Relaxed structures from a DFT study of these cases:
- the reaction C2H3O2* + H2 → AcOH + H* at a full inhibitor layer of acetic acid (bound by AcOH + OH* → C2H3O2* + H2O; 6.7 per nm²) on amorphous HfO2 with 6.7 OH per nm²
- H2 adsorbed on a full inhibitor layer of acetic acid (bound by AcOH + OH* → C2H3O2* + H2O; 6.7 per nm²) on amorphous HfO2 with 6.7 OH per nm²

They can include metastable forms and reference structures, such as a clean host or a free molecule. Learned potentials proposed many of the starting structures, and made any amorphous part.

A slab (C16H30Hf28O71), relaxed in r2SCAN+rVV10 with the first 49 atoms held:
145
Lattice="11.0452 0 0 -0.3012 10.8186 0 0 0 32.5" pbc="T T F"
H 3.936 6.808 6
O 4.147 7.473 6.655
H 0.503 1.544 7.021
H 2.618 3.776 7.005
O 1.034 0.885 7.479
O 1.971 3.436 7.627
H 6.892 8.544 7.691
O 1.544 9.102 7.869
O 9.528 8.735 8.066
Hf 3.057 7.979 8.209
H 4.377 10.627 8.22
O 2.018 6.307 8.3
O 4.565 9.685 8.312
O 6.901 8.257 8.61
Hf -0.088 9.996 8.559
O 10.165 4.413 8.75
Hf 2.333 1.742 8.914
O 4.261 1.958 8.916
Hf 1.026 4.792 8.981
H 6.879 6.044 8.958
O 9.872 0.572 9.287
O 6.962 5.309 9.578
O 7.571 2.533 9.751
Hf 8.725 8.243 9.782
O 1.72 0.124 9.932
Hf 5.617 9.168 10.042
O 1.548 3.061 10.13
Hf 8.717 4.309 10.109
O 3.958 7.954 10.117
Hf 5.618 2.347 10.356
O 9.403 6.454 10.389
O 10.53 9.066 10.431
O 5.564 0.263 10.567
Hf 8.797 1.012 10.78
O 7.66 9.826 10.836
O 0.983 5.385 10.872
O 5.046 4.194 10.951
O 6.887 7.56 10.973
O 9.74 2.813 11.216
Hf 6.206 5.764 11.69
O 1.466 8.172 11.661
Hf 0.733 10.249 11.7
Hf -0.152 6.857 11.828
Hf 0.517 3.438 11.92
O 7.726 4.499 11.956
O 4.279 2.079 12.061
O 6.846 1.814 12.203
Hf 3.387 7.977 12.179
O 5.192 9.052 12.168
O 9.963 0.155 12.211
O 0.989 1.481 12.331
O 4.175 6.109 12.337
O 10.296 5.021 12.57
O 2.809 10.176 12.559
Hf 5.178 0.301 12.675
Hf 4.026 3.999 12.701
O 9.401 8.083 12.788
Hf 7.401 8.68 12.772
O 2.132 3.856 13.302
O 6.772 6.819 13.452
O 6.675 10.449 13.514
Hf 7.38 3.124 13.656
O 0.411 9.865 13.698
O 5.633 4.1 13.75
Hf 10.674 1.022 13.921
O 0.445 6.823 13.896
O 10.902 3.082 14.165
O 3.034 8.142 14.221
O 8.745 1.685 14.262
Hf 10.26 5.097 14.535
O 4.28 0.472 14.552
Hf 2.221 10.067 14.65
O 8.265 4.655 14.766
Hf 10.152 8.594 14.9
O 7.932 8.712 14.864
O 1.476 1.113 15.052
Hf 7.882 0.078 15.248
Hf 1.721 3.106 15.201
O 6.505 1.805 15.31
O 9.596 10.54 15.292
O 3.549 5.596 15.353
Hf 7.435 6.645 15.374
O 9.448 6.727 15.403
Hf 1.922 6.827 15.353
O 0.903 4.956 15.671
O 1.048 8.632 15.811
O 3.633 2.969 15.961
O 5.639 7.75 16.012
O 5.728 9.973 16.133
Hf 4.866 1.345 16.304
O 6.27 5.173 16.568
C 5.474 8.824 16.638
O 3.005 10.51 16.696
H 8.349 3.056 16.765
Hf 3.993 4.832 17.057
O 9.675 8.664 17.106
O 0.946 2.774 17.222
C 6.594 4.121 17.231
O 8.103 0.413 17.38
O 2.494 6.621 17.439
O 7.882 7.338 17.382
C 7.994 3.743 17.535
O 5.607 3.387 17.563
H 8.627 4.629 17.565
H 0.67 0.128 17.655
C 2.759 0.249 17.746
C 8.863 8.034 17.814
O 6.047 0.908 18.099
O 0.355 6.522 18.05
H 4.165 8.042 18.12
C 4.999 8.737 18.054
H 1.114 9.457 18.147
O 3.357 1.228 18.22
C 1.399 3.334 18.247
C 7.261 0.645 18.295
O 2.453 4.048 18.251
C 1.176 10.537 18.272
C 1.52 6.664 18.357
H 8.014 3.251 18.503
H 4.758 9.703 18.482
H 5.829 8.281 18.602
O 4.692 5.716 18.812
H 1.335 0.033 19.304
C 9 8.092 19.311
H -0.066 2.396 19.487
C 0.661 3.202 19.54
O 6.754 5.197 19.506
H 9.857 8.695 19.6
C 7.73 0.617 19.722
H 0.135 4.146 19.714
C 5.667 5.729 19.677
H 9.107 7.073 19.684
H 8.085 8.498 19.746
H 8.782 0.354 19.784
C 1.971 6.91 19.765
H 2.559 7.829 19.813
H 2.631 6.099 20.072
H 7.55 1.595 20.172
H 6.826 10.719 20.282
H 1.363 3.05 20.358
H 1.108 6.983 20.422
H 4.936 7.449 20.744
C 5.356 6.466 20.96
H 4.599 5.912 21.519
H 6.252 6.559 21.567

A slab (C16H32Hf28O71), relaxed in r2SCAN+rVV10 with the first 49 atoms held:
147
Lattice="11.0452 0 0 -0.3012 10.8186 0 0 0 32.5" pbc="T T F"
H 3.936 6.808 6
O 4.147 7.473 6.655
H 0.503 1.544 7.021
H 2.618 3.776 7.005
O 1.034 0.885 7.479
O 1.971 3.436 7.627
H 6.892 8.544 7.691
O 1.544 9.102 7.869
O 9.528 8.735 8.066
Hf 3.057 7.979 8.209
H 4.377 10.627 8.22
O 2.018 6.307 8.3
O 4.565 9.685 8.312
O 6.901 8.257 8.61
Hf -0.088 9.996 8.559
O 10.165 4.413 8.75
Hf 2.333 1.742 8.914
O 4.261 1.958 8.916
Hf 1.026 4.792 8.981
H 6.879 6.044 8.958
O 9.872 0.572 9.287
O 6.962 5.309 9.578
O 7.571 2.533 9.751
Hf 8.725 8.243 9.782
O 1.72 0.124 9.932
Hf 5.617 9.168 10.042
O 1.548 3.061 10.13
Hf 8.717 4.309 10.109
O 3.958 7.954 10.117
Hf 5.618 2.347 10.356
O 9.403 6.454 10.389
O 10.53 9.066 10.431
O 5.564 0.263 10.567
Hf 8.797 1.012 10.78
O 7.66 9.826 10.836
O 0.983 5.385 10.872
O 5.046 4.194 10.951
O 6.887 7.56 10.973
O 9.74 2.813 11.216
Hf 6.206 5.764 11.69
O 1.466 8.172 11.661
Hf 0.733 10.249 11.7
Hf -0.152 6.857 11.828
Hf 0.517 3.438 11.92
O 7.726 4.499 11.956
O 4.279 2.079 12.061
O 6.846 1.814 12.203
Hf 3.387 7.977 12.179
O 5.192 9.052 12.168
O 9.962 0.155 12.211
O 0.988 1.481 12.33
O 4.175 6.108 12.337
O 10.296 5.021 12.57
O 2.809 10.176 12.559
Hf 5.18 0.302 12.675
Hf 4.026 3.999 12.701
O 9.401 8.083 12.788
Hf 7.401 8.68 12.772
O 2.132 3.855 13.302
O 6.772 6.819 13.452
O 6.675 10.449 13.514
Hf 7.38 3.123 13.657
O 5.634 4.1 13.75
O 0.411 9.864 13.698
Hf 10.673 1.022 13.921
O 0.445 6.823 13.896
O 10.902 3.082 14.164
O 3.034 8.142 14.221
O 8.746 1.684 14.262
Hf 10.26 5.097 14.535
O 4.281 0.471 14.552
Hf 2.221 10.068 14.649
O 8.265 4.654 14.767
Hf 10.152 8.595 14.901
O 7.932 8.713 14.864
O 1.477 1.113 15.051
Hf 7.883 0.077 15.249
Hf 1.721 3.106 15.2
O 6.505 1.806 15.308
O 3.548 5.596 15.348
O 9.597 10.54 15.294
Hf 7.436 6.644 15.374
O 9.447 6.727 15.403
Hf 1.922 6.828 15.353
O 0.902 4.955 15.671
O 1.049 8.633 15.811
O 3.634 2.97 15.958
O 5.639 7.749 16.012
O 5.729 9.971 16.134
Hf 4.866 1.347 16.301
O 6.27 5.172 16.566
C 5.475 8.822 16.639
O 3.006 10.51 16.696
H 8.35 3.056 16.768
Hf 3.994 4.834 17.054
O 9.675 8.665 17.105
O 0.948 2.767 17.223
C 6.594 4.121 17.232
O 8.1 0.414 17.382
O 2.498 6.616 17.438
O 7.883 7.339 17.381
C 7.993 3.744 17.537
O 5.606 3.387 17.562
H 8.626 4.629 17.569
H 0.672 0.113 17.661
C 2.761 0.246 17.747
C 8.863 8.035 17.813
O 0.357 6.528 18.044
O 6.043 0.91 18.098
H 4.166 8.041 18.121
C 5 8.735 18.055
O 3.356 1.228 18.221
C 1.413 3.315 18.249
O 2.459 4.04 18.246
H 1.126 9.447 18.154
C 7.257 0.648 18.296
C 1.182 10.528 18.277
C 1.522 6.657 18.355
H 8.012 3.251 18.505
H 4.76 9.702 18.484
H 5.83 8.278 18.604
O 4.691 5.714 18.81
H 1.341 0.024 19.309
C 9 8.093 19.31
H -0.067 2.388 19.481
O 6.758 5.202 19.497
C 0.709 3.146 19.556
H 9.857 8.697 19.599
C 7.723 0.624 19.723
C 5.665 5.72 19.677
H 9.109 7.074 19.683
H 8.085 8.498 19.745
H 8.78 0.382 19.789
H 0.255 4.105 19.82
C 1.972 6.884 19.767
H 2.583 7.787 19.825
H 2.608 6.054 20.074
H 7.519 1.595 20.179
H 4.595 2.614 20.193
H 1.433 2.891 20.33
H 6.832 10.709 20.277
H 1.106 6.974 20.419
H 4.92 7.415 20.773
H 4.706 2.931 20.858
C 5.345 6.43 20.972
H 4.59 5.86 21.518
H 6.24 6.518 21.584

A slab (C16H32Hf28O71), relaxed in r2SCAN+rVV10 with the first 49 atoms held:
147
Lattice="11.0452 0 0 -0.3012 10.8186 0 0 0 32.5" pbc="T T F"
H 3.936 6.808 6
O 4.147 7.473 6.655
H 0.503 1.544 7.021
H 2.618 3.776 7.005
O 1.034 0.885 7.479
O 1.971 3.436 7.627
H 6.892 8.544 7.691
O 1.544 9.102 7.869
O 9.528 8.735 8.066
Hf 3.057 7.979 8.209
H 4.377 10.627 8.22
O 2.018 6.307 8.3
O 4.565 9.685 8.312
O 6.901 8.257 8.61
Hf -0.088 9.996 8.559
O 10.165 4.413 8.75
Hf 2.333 1.742 8.914
O 4.261 1.958 8.916
Hf 1.026 4.792 8.981
H 6.879 6.044 8.958
O 9.872 0.572 9.287
O 6.962 5.309 9.578
O 7.571 2.533 9.751
Hf 8.725 8.243 9.782
O 1.72 0.124 9.932
Hf 5.617 9.168 10.042
O 1.548 3.061 10.13
Hf 8.717 4.309 10.109
O 3.958 7.954 10.117
Hf 5.618 2.347 10.356
O 9.403 6.454 10.389
O 10.53 9.066 10.431
O 5.564 0.263 10.567
Hf 8.797 1.012 10.78
O 7.66 9.826 10.836
O 0.983 5.385 10.872
O 5.046 4.194 10.951
O 6.887 7.56 10.973
O 9.74 2.813 11.216
Hf 6.206 5.764 11.69
O 1.466 8.172 11.661
Hf 0.733 10.249 11.7
Hf -0.152 6.857 11.828
Hf 0.517 3.438 11.92
O 7.726 4.499 11.956
O 4.279 2.079 12.061
O 6.846 1.814 12.203
Hf 3.387 7.977 12.179
O 5.192 9.052 12.168
O 9.962 0.154 12.212
O 0.987 1.48 12.328
O 4.174 6.109 12.337
O 10.295 5.021 12.571
O 2.809 10.175 12.561
Hf 5.179 0.301 12.674
Hf 4.025 4 12.698
O 9.401 8.084 12.785
Hf 7.402 8.684 12.771
O 2.132 3.854 13.302
O 6.775 6.821 13.447
O 6.671 10.451 13.52
Hf 7.376 3.123 13.662
O 5.631 4.104 13.747
O 0.411 9.864 13.698
Hf 10.674 1.022 13.92
O 0.445 6.82 13.895
O 10.904 3.08 14.164
O 3.032 8.137 14.221
O 8.744 1.684 14.259
Hf 10.256 5.093 14.536
O 4.286 0.462 14.557
Hf 2.221 10.063 14.651
O 8.263 4.647 14.778
Hf 10.151 8.596 14.899
O 7.937 8.718 14.859
O 1.485 1.113 15.043
Hf 1.723 3.105 15.198
Hf 7.885 0.082 15.252
O 6.501 1.817 15.32
O 9.599 10.544 15.295
O 3.53 5.582 15.353
Hf 7.433 6.649 15.369
O 9.447 6.728 15.396
Hf 1.915 6.825 15.352
O 0.895 4.952 15.676
O 1.048 8.632 15.813
O 3.634 2.962 15.984
O 5.642 7.762 15.98
O 5.744 9.979 16.157
Hf 4.864 1.333 16.306
O 6.243 5.184 16.548
C 5.483 8.818 16.637
O 3.007 10.5 16.7
H 8.369 3.114 16.909
Hf 3.957 4.826 17.07
O 9.673 8.671 17.097
O 0.911 2.748 17.2
C 6.58 4.166 17.248
O 8.112 0.457 17.379
O 2.491 6.605 17.443
O 7.881 7.345 17.365
O 5.613 3.43 17.621
C 7.981 3.851 17.616
H 8.598 4.748 17.595
H 0.677 0.072 17.66
C 2.765 0.235 17.755
C 8.854 8.046 17.804
H 4.057 8.13 18.037
C 4.988 8.695 18.041
O 6.052 0.93 18.102
O 0.356 6.546 18.065
O 3.359 1.218 18.225
C 1.353 3.305 18.232
O 2.402 4.024 18.249
H 1.149 9.43 18.19
C 7.27 0.685 18.296
C 1.19 10.513 18.289
C 1.524 6.665 18.368
H 4.863 9.655 18.531
H 7.985 3.429 18.618
H 5.716 8.073 18.569
O 4.638 5.649 18.839
H 1.341 0.029 19.314
C 8.969 8.127 19.3
H 10.9 2.378 19.442
C 0.605 3.16 19.519
H 9.839 8.71 19.591
C 7.744 0.67 19.721
H 0.112 4.114 19.725
O 6.685 5.426 19.698
H 9.03 7.115 19.7
H 8.059 8.572 19.706
H 8.81 0.466 19.778
C 5.471 5.351 19.804
C 1.98 6.881 19.78
H 2.802 7.594 19.833
H 7.506 1.628 20.186
H 2.364 5.931 20.154
H 1.3 2.957 20.333
H 6.888 10.726 20.272
H 1.138 7.202 20.388
H 4.105 4.101 20.875
C 4.808 4.909 21.087
H 6.112 7.833 21.168
H 5.654 8.376 21.391
H 4.235 5.738 21.507
H 5.553 4.584 21.808

A slab (C14H28Hf28O69), relaxed in r2SCAN+rVV10 with the first 49 atoms held:
139
Lattice="11.0452 0 0 -0.3012 10.8186 0 0 0 32.5" pbc="T T F"
H 3.936 6.808 6
O 4.147 7.473 6.655
H 0.503 1.544 7.021
H 2.618 3.776 7.005
O 1.034 0.885 7.479
O 1.971 3.436 7.627
H 6.892 8.544 7.691
O 1.544 9.102 7.869
O 9.528 8.735 8.066
Hf 3.057 7.979 8.209
H 4.377 10.627 8.22
O 2.018 6.307 8.3
O 4.565 9.685 8.312
O 6.901 8.257 8.61
Hf -0.088 9.996 8.559
O 10.165 4.413 8.75
Hf 2.333 1.742 8.914
O 4.261 1.958 8.916
Hf 1.026 4.792 8.981
H 6.879 6.044 8.958
O 9.872 0.572 9.287
O 6.962 5.309 9.578
O 7.571 2.533 9.751
Hf 8.725 8.243 9.782
O 1.72 0.124 9.932
Hf 5.617 9.168 10.042
O 1.548 3.061 10.13
Hf 8.717 4.309 10.109
O 3.958 7.954 10.117
Hf 5.618 2.347 10.356
O 9.403 6.454 10.389
O 10.53 9.066 10.431
O 5.564 0.263 10.567
Hf 8.797 1.012 10.78
O 7.66 9.826 10.836
O 0.983 5.385 10.872
O 5.046 4.194 10.951
O 6.887 7.56 10.973
O 9.74 2.813 11.216
Hf 6.206 5.764 11.69
O 1.466 8.172 11.661
Hf 0.733 10.249 11.7
Hf -0.152 6.857 11.828
Hf 0.517 3.438 11.92
O 7.726 4.499 11.956
O 4.279 2.079 12.061
O 6.846 1.814 12.203
Hf 3.387 7.977 12.179
O 5.192 9.052 12.168
O 9.945 0.156 12.222
O 0.971 1.48 12.326
O 4.177 6.106 12.341
O 2.796 10.165 12.545
Hf 5.19 0.296 12.647
O 10.3 5.023 12.573
Hf 4.022 3.999 12.697
O 9.402 8.078 12.791
Hf 7.413 8.676 12.773
O 2.135 3.841 13.315
O 6.773 6.817 13.45
O 6.684 10.45 13.508
Hf 7.38 3.125 13.653
O 0.399 9.867 13.712
O 5.624 4.086 13.756
Hf 10.66 1.021 13.93
O 0.449 6.828 13.907
O 10.892 3.084 14.174
O 3.042 8.143 14.23
O 8.731 1.687 14.29
O 4.244 0.479 14.477
Hf 10.255 5.104 14.539
Hf 2.213 10.087 14.679
O 8.257 4.659 14.765
Hf 10.158 8.604 14.931
O 7.926 8.712 14.868
O 1.469 1.124 15.032
Hf 1.704 3.111 15.217
Hf 7.858 0.064 15.256
O 6.469 1.787 15.258
O 9.573 10.546 15.312
O 3.533 5.549 15.375
Hf 7.43 6.641 15.376
O 9.444 6.733 15.41
Hf 1.93 6.829 15.358
O 0.887 4.957 15.677
O 1.072 8.64 15.838
O 5.618 7.717 15.996
O 3.6 2.932 16.06
O 5.656 9.944 16.055
Hf 4.815 1.307 16.186
O 6.267 5.172 16.574
C 5.38 8.803 16.571
H 3.037 10.693 16.55
H 8.371 3.09 16.764
Hf 3.99 4.82 17.096
O 9.661 8.668 17.112
O 0.969 2.792 17.251
C 6.605 4.132 17.252
O 7.855 0.424 17.421
O 2.454 6.553 17.448
O 7.854 7.357 17.38
C 8.012 3.767 17.543
O 5.634 3.398 17.612
H 8.64 4.657 17.575
C 8.831 8.056 17.817
C 4.797 8.764 17.947
O 5.751 0.845 18.062
O 0.318 6.456 18.085
H 4.225 7.856 18.094
H 4.215 9.648 18.178
C 6.976 0.636 18.303
C 1.41 3.322 18.295
O 2.504 3.98 18.348
C 1.483 6.629 18.372
H 8.048 3.264 18.505
H 5.662 8.718 18.619
O 4.711 5.747 18.816
C 8.94 8.151 19.313
H -0.031 2.34 19.524
O 6.769 5.233 19.529
C 0.608 3.219 19.553
H -0.024 4.111 19.599
H 9.808 8.739 19.599
C 7.393 0.667 19.743
C 5.699 5.806 19.667
H 9.002 7.142 19.722
H 2.425 7.941 19.748
H 8.029 8.604 19.712
C 1.949 6.958 19.757
H 8.448 0.432 19.853
H 7.179 1.661 20.143
H 2.706 6.238 20.066
H 6.482 10.782 20.311
H 1.255 3.215 20.428
H 1.104 6.963 20.441
H 4.906 7.565 20.631
C 5.416 6.639 20.896
H 6.34 6.845 21.431
H 4.746 6.08 21.555

A slab (C16H30Hf28O71), relaxed in r2SCAN+rVV10 with the first 49 atoms held:
145
Lattice="11.0452 0 0 -0.3012 10.8186 0 0 0 32.5" pbc="T T F"
H 3.936 6.808 6
O 4.147 7.473 6.655
H 0.503 1.544 7.021
H 2.618 3.776 7.005
O 1.034 0.885 7.479
O 1.971 3.436 7.627
H 6.892 8.544 7.691
O 1.544 9.102 7.869
O 9.528 8.735 8.066
Hf 3.057 7.979 8.209
H 4.377 10.627 8.22
O 2.018 6.307 8.3
O 4.565 9.685 8.312
O 6.901 8.257 8.61
Hf -0.088 9.996 8.559
O 10.165 4.413 8.75
Hf 2.333 1.742 8.914
O 4.261 1.958 8.916
Hf 1.026 4.792 8.981
H 6.879 6.044 8.958
O 9.872 0.572 9.287
O 6.962 5.309 9.578
O 7.571 2.533 9.751
Hf 8.725 8.243 9.782
O 1.72 0.124 9.932
Hf 5.617 9.168 10.042
O 1.548 3.061 10.13
Hf 8.717 4.309 10.109
O 3.958 7.954 10.117
Hf 5.618 2.347 10.356
O 9.403 6.454 10.389
O 10.53 9.066 10.431
O 5.564 0.263 10.567
Hf 8.797 1.012 10.78
O 7.66 9.826 10.836
O 0.983 5.385 10.872
O 5.046 4.194 10.951
O 6.887 7.56 10.973
O 9.74 2.813 11.216
Hf 6.206 5.764 11.69
O 1.466 8.172 11.661
Hf 0.733 10.249 11.7
Hf -0.152 6.857 11.828
Hf 0.517 3.438 11.92
O 7.726 4.499 11.956
O 4.279 2.079 12.061
O 6.846 1.814 12.203
Hf 3.387 7.977 12.179
O 5.192 9.052 12.168
O 9.964 0.155 12.211
O 0.989 1.481 12.331
O 4.176 6.109 12.338
O 10.296 5.021 12.57
O 2.809 10.176 12.559
Hf 5.179 0.301 12.675
Hf 4.026 3.998 12.701
O 9.401 8.083 12.79
Hf 7.401 8.679 12.773
O 2.132 3.858 13.302
O 6.772 6.819 13.452
O 6.675 10.449 13.514
Hf 7.38 3.124 13.655
O 0.412 9.865 13.698
O 5.634 4.099 13.751
Hf 10.675 1.023 13.922
O 0.446 6.822 13.895
O 10.902 3.083 14.166
O 3.035 8.142 14.221
O 8.746 1.686 14.262
Hf 10.26 5.097 14.535
O 4.279 0.472 14.552
Hf 2.222 10.067 14.65
O 8.265 4.655 14.767
Hf 10.152 8.595 14.9
O 7.932 8.712 14.865
O 1.476 1.115 15.053
Hf 7.883 0.079 15.248
Hf 1.722 3.108 15.201
O 6.505 1.805 15.31
O 9.596 10.54 15.293
O 3.548 5.595 15.353
Hf 7.436 6.644 15.374
O 9.449 6.728 15.404
Hf 1.923 6.827 15.354
O 0.902 4.957 15.673
O 1.047 8.632 15.812
O 3.633 2.969 15.962
O 5.639 7.748 16.016
O 5.727 9.971 16.132
Hf 4.865 1.346 16.304
O 6.271 5.172 16.568
C 5.475 8.823 16.64
O 3.005 10.508 16.696
H 8.354 3.059 16.767
Hf 3.995 4.832 17.059
O 9.675 8.664 17.106
O 0.949 2.773 17.224
C 6.595 4.12 17.231
O 8.101 0.411 17.38
O 2.496 6.62 17.44
O 7.885 7.336 17.383
C 7.995 3.743 17.537
H 0.668 0.119 17.649
O 5.608 3.386 17.563
H 8.627 4.629 17.571
C 2.757 0.246 17.745
C 8.864 8.033 17.815
O 6.046 0.907 18.099
O 0.358 6.523 18.059
H 4.187 8.033 18.136
C 5.009 8.739 18.06
H 1.116 9.452 18.147
O 3.354 1.226 18.221
C 7.258 0.642 18.295
C 1.41 3.323 18.25
O 2.458 4.044 18.251
C 1.175 10.532 18.269
C 1.525 6.664 18.36
H 8.013 3.249 18.504
H 4.76 9.705 18.484
H 5.851 8.299 18.605
O 4.694 5.719 18.811
H 1.33 0.03 19.3
C 9.003 8.089 19.311
H 10.953 2.418 19.472
O 6.754 5.195 19.507
C 0.697 3.161 19.554
H 9.857 8.698 19.599
C 7.727 0.608 19.722
C 5.669 5.732 19.676
H 9.12 7.071 19.683
H 8.087 8.489 19.75
H 8.78 0.348 19.784
H 0.261 4.127 19.82
C 1.981 6.909 19.767
H 2.579 7.821 19.812
H 2.632 6.092 20.077
H 7.543 1.584 20.176
H 1.413 2.889 20.329
H 6.825 10.705 20.278
H 1.12 6.993 20.426
H 4.937 7.457 20.735
C 5.361 6.477 20.955
H 4.607 5.923 21.52
H 6.259 6.576 21.559

A slab (C14H28Hf28O69), relaxed in r2SCAN+rVV10 with the first 49 atoms held:
139
Lattice="11.0452 0 0 -0.3012 10.8186 0 0 0 32.5" pbc="T T F"
H 3.936 6.808 6
O 4.147 7.473 6.655
H 0.503 1.544 7.021
H 2.618 3.776 7.005
O 1.034 0.885 7.479
O 1.971 3.436 7.627
H 6.892 8.544 7.691
O 1.544 9.102 7.869
O 9.528 8.735 8.066
Hf 3.057 7.979 8.209
H 4.377 10.627 8.22
O 2.018 6.307 8.3
O 4.565 9.685 8.312
O 6.901 8.257 8.61
Hf -0.088 9.996 8.559
O 10.165 4.413 8.75
Hf 2.333 1.742 8.914
O 4.261 1.958 8.916
Hf 1.026 4.792 8.981
H 6.879 6.044 8.958
O 9.872 0.572 9.287
O 6.962 5.309 9.578
O 7.571 2.533 9.751
Hf 8.725 8.243 9.782
O 1.72 0.124 9.932
Hf 5.617 9.168 10.042
O 1.548 3.061 10.13
Hf 8.717 4.309 10.109
O 3.958 7.954 10.117
Hf 5.618 2.347 10.356
O 9.403 6.454 10.389
O 10.53 9.066 10.431
O 5.564 0.263 10.567
Hf 8.797 1.012 10.78
O 7.66 9.826 10.836
O 0.983 5.385 10.872
O 5.046 4.194 10.951
O 6.887 7.56 10.973
O 9.74 2.813 11.216
Hf 6.206 5.764 11.69
O 1.466 8.172 11.661
Hf 0.733 10.249 11.7
Hf -0.152 6.857 11.828
Hf 0.517 3.438 11.92
O 7.726 4.499 11.956
O 4.279 2.079 12.061
O 6.846 1.814 12.203
Hf 3.387 7.977 12.179
O 5.192 9.052 12.168
O 9.958 0.187 12.236
O 0.989 1.478 12.314
O 4.182 6.116 12.325
O 10.289 5.022 12.547
O 2.811 10.17 12.558
Hf 5.177 0.3 12.656
Hf 4.027 4.026 12.704
O 9.387 8.098 12.818
Hf 7.387 8.669 12.794
O 2.128 3.827 13.226
O 6.76 6.805 13.458
O 6.667 10.441 13.543
Hf 7.375 3.108 13.64
O 5.656 4.169 13.744
O 0.409 9.906 13.699
Hf 10.761 1.063 13.948
O 0.436 6.819 13.899
O -0.064 3.12 14.199
O 2.99 8.107 14.239
O 8.809 1.732 14.276
Hf 10.264 5.093 14.514
O 4.349 0.361 14.553
O 8.291 4.641 14.733
Hf 2.207 10.064 14.657
Hf 10.097 8.596 14.893
O 7.827 8.67 14.904
O 1.601 1.225 15.029
O 3.217 5.303 15.131
Hf 7.911 0.142 15.213
O 6.522 1.815 15.165
Hf 1.85 3.302 15.225
Hf 7.432 6.481 15.343
O 9.591 10.542 15.273
O 9.449 6.71 15.406
Hf 1.83 6.845 15.433
O 0.784 4.99 15.774
O 0.983 8.706 15.78
O 3.846 3.015 15.939
H 5.482 6.519 15.955
Hf 4.872 1.341 16.215
O 6.482 4.468 16.567
Hf 4.381 5.016 16.718
O 3.032 10.49 16.685
O 5.941 10.537 16.835
H 8.863 2.929 16.857
O 9.546 8.589 17.092
O 3.259 6.927 17.196
O 1.339 2.857 17.318
C 6.894 3.496 17.299
O 7.789 7.189 17.335
O 8.249 0.271 17.473
O 6.105 2.597 17.681
C 8.34 3.454 17.664
H 8.757 4.459 17.74
O 1.136 6.893 17.688
C 3 0.199 17.815
C 8.764 7.902 17.781
C 6.812 10.693 17.799
H 0.951 0.431 18.043
O 2.791 4.382 18.039
C 2.302 7 18.094
C 1.862 3.542 18.233
H 1.169 9.588 18.217
O 3.774 1.085 18.256
C 1.433 10.614 18.472
H 8.486 2.885 18.578
O 5.156 5.443 18.594
H 6.134 9.306 19.231
C 6.41 10.366 19.182
C 8.983 7.877 19.267
H 5.819 0.126 19.432
C 5.797 6.045 19.548
H 9.648 7.033 19.479
C 2.644 7.227 19.519
H 1.479 10.787 19.545
C 1.364 3.394 19.637
H 3.48 7.919 19.607
H 9.493 8.786 19.583
H 0.619 2.607 19.709
O 5.725 7.242 19.795
H 8.045 7.733 19.801
H 0.927 4.347 19.947
H 7.67 5.115 19.904
H 3 6.279 19.928
H 7.215 10.58 19.878
H 1.763 7.558 20.064
H 2.207 3.189 20.297
H 6.299 4.117 20.396
C 6.683 5.136 20.373
H 6.802 5.533 21.379
